Relaxed surfaces of SrZnF4 (I41/a)

Miller indices refer to the conventional cell with roughly a = 5.5 Å, c = 11.7 Å. A slab's termination, or an adsorbate's site, needn't be the most stable one. Unless it was free, the lattice is the bulk crystal's, which may come from another functional.

A (001) slab (16 F, 4 Sr and 4 Zn atoms), relaxed in r2SCAN:
24
Lattice="5.4441 0 0 0 5.4441 0 0 0 26.1117" pbc="T T F"
F 4.158 3.034 7.776
F 1.286 5.132 7.776
Sr 2.722 1.361 8.71
Zn 0 4.083 8.671
F 4.509 0.026 9.654
F 0.935 2.696 9.654
F 1.842 0.04 10.637
F 3.602 2.682 10.637
Sr 0 1.361 11.593
Zn 2.722 4.083 11.609
F 1.331 3.192 12.587
F 4.113 4.974 12.587
F 1.331 0.47 13.525
F 4.113 2.252 13.525
Zn 2.722 1.361 14.502
Sr 0 4.083 14.519
F 1.842 2.762 15.475
F 3.602 5.404 15.475
F 4.509 2.749 16.458
F 0.935 5.418 16.458
Zn 0 1.361 17.441
Sr 2.722 4.083 17.402
F 4.158 0.312 18.336
F 1.286 2.41 18.336

A (112) slab (32 F, 8 Sr and 8 Zn atoms), relaxed in r2SCAN:
48
Lattice="6.9747 0 0 0 7.6991 0 0 0 27.6728" pbc="T T F"
F 4.94 7.462 7.668
F 4.747 2.812 8.312
F 1.982 1.359 8.68
F 2.013 4.538 8.705
Sr 6.393 1.101 8.894
Sr 3.15 6.804 8.942
Zn 3.044 2.922 9.052
F 0.624 6.69 9.117
Zn 6.958 4.993 9.57
F 5.048 5.358 9.839
F 0.071 3.165 10.017
F 4.448 0.706 10.378
F 3.046 3.212 10.988
F 0.223 0.66 11.425
F 2.698 6.38 11.361
F 0.088 5.215 11.747
Sr 4.481 4.831 12.175
Zn 1.08 6.86 12.242
Zn 4.514 0.971 12.265
Sr 0.989 2.858 12.257
F 5.484 2.596 12.605
F 2.701 1.18 12.979
F 5.061 7.026 13.105
F 2.417 4.505 13.54
F 0.909 7.044 14.133
F 5.24 4.523 14.568
F 0.625 2.669 14.694
F 4.817 1.254 15.068
Sr 2.337 0.991 15.416
Zn 5.787 2.878 15.408
Zn 2.246 4.688 15.43
Sr 5.819 6.718 15.497
F 3.238 6.334 15.925
F 3.103 3.19 16.248
F 0.628 5.169 16.312
F 0.28 0.637 16.684
F 5.853 3.144 17.295
F 3.255 0.685 17.656
F 5.253 6.191 17.834
Zn 3.343 6.556 18.103
Zn 0.282 0.928 18.621
F 2.702 4.858 18.555
Sr 0.176 4.745 18.73
Sr 3.908 2.749 18.778
F 1.344 2.49 18.993
F 1.313 7.011 18.968
F 5.554 1.037 19.361
F 5.361 4.086 20.005

A (123) slab (40 F, 10 Sr and 10 Zn atoms), relaxed in r2SCAN:
60
Lattice="6.9747 0 0 -2.1247 11.9866 0 0 0 26.5374" pbc="T T F"
F 0.58 10.016 7.913
F 2.366 1.285 8.137
F 4.611 11.363 8.196
Sr 2.037 11.638 8.719
Zn 0.667 0.954 8.849
F 5.776 1.617 9.059
Sr -1.27 9.447 9.179
F 3.117 9.492 9.446
F 4.572 7.264 9.712
F 0.271 5.215 9.866
F -0.188 11.539 10.195
F 0.939 2.017 10.54
Zn 5.632 5.874 10.532
Zn 2.511 8.059 10.452
F 0.53 8.254 10.492
F 4.499 4.292 10.64
Sr 2.093 4.095 11.06
F 2.744 11.822 11.134
Sr 5.598 2.238 11.43
F 2.543 6.433 11.421
F 5.107 9.781 11.588
Zn 1.986 0.471 11.918
F 3.196 1.974 11.942
F 5.518 6.629 12.324
F 0.068 4.089 12.4
F 2.51 8.923 12.383
Zn 3.604 10.643 12.398
F 0.17 0.606 12.66
Sr -0.092 8.644 12.846
F 0.464 11.032 13.103
F 2.862 4.393 13.435
Sr 3.418 6.781 13.692
F 5.281 2.832 13.878
Zn -0.278 4.782 14.139
F 3.258 11.336 14.137
F 0.816 6.503 14.155
F 4.783 8.797 14.213
F 2.255 1.465 14.595
Zn 3.465 2.967 14.619
F 5.193 5.644 14.949
Sr -0.147 1.2 15.108
F 0.783 8.992 15.116
F 0.582 3.603 15.404
Sr 1.233 11.331 15.478
F -1.173 11.133 15.898
F 4.511 1.422 15.998
F 2.795 7.171 16.046
Zn 4.668 9.551 16.006
Zn 0.815 7.366 16.085
F 3.514 3.886 16.342
F 3.055 10.21 16.672
F -1.246 8.161 16.825
F 0.209 5.933 17.092
Sr 4.596 5.978 17.359
F 6.649 1.822 17.479
Zn 4.784 2.484 17.688
Sr 1.288 3.788 17.819
F 5.69 4.062 18.341
F 3.085 2.154 18.4
F 2.746 5.41 18.624

A (101) slab (24 F, 6 Sr and 6 Zn atoms), relaxed in r2SCAN:
36
Lattice="5.4441 0 0 -2.7221 6.4216 0 0 0 32.2979" pbc="T T F"
F -0.447 2.675 9.13
Zn 4.015 1.282 9.922
F -0.029 6.191 9.914
F 2.47 6.175 10.16
Sr 1.06 4.091 10.482
F 2.508 2.22 10.722
F -0.304 2.254 11.779
Sr 1.295 0.297 11.885
F 2.919 4.449 12.354
F 0.242 5.039 12.617
Zn 3.911 3 13.114
F 2.638 1.596 13.473
F -0.057 0.296 13.959
Zn 1.338 5.347 14.192
F -0.457 3.135 14.701
F 2.268 3.931 15.111
F -0.047 5.931 15.415
Sr 1.33 1.618 15.556
Sr -1.33 4.302 16.742
F -2.675 6.41 16.883
F 3.176 1.989 17.186
F 0.457 2.785 17.597
Zn 4.106 0.574 18.106
F 0.057 5.624 18.339
F 2.806 4.325 18.825
Zn 1.533 2.92 19.184
F -0.242 0.881 19.681
F 2.526 1.471 19.944
Sr -1.295 5.623 20.413
F 0.304 3.666 20.519
F 2.937 3.7 21.576
Sr 4.384 1.829 21.816
F 0.252 6.167 22.138
Zn 1.429 4.638 22.376
F 2.751 6.151 22.384
F 0.447 3.245 23.168
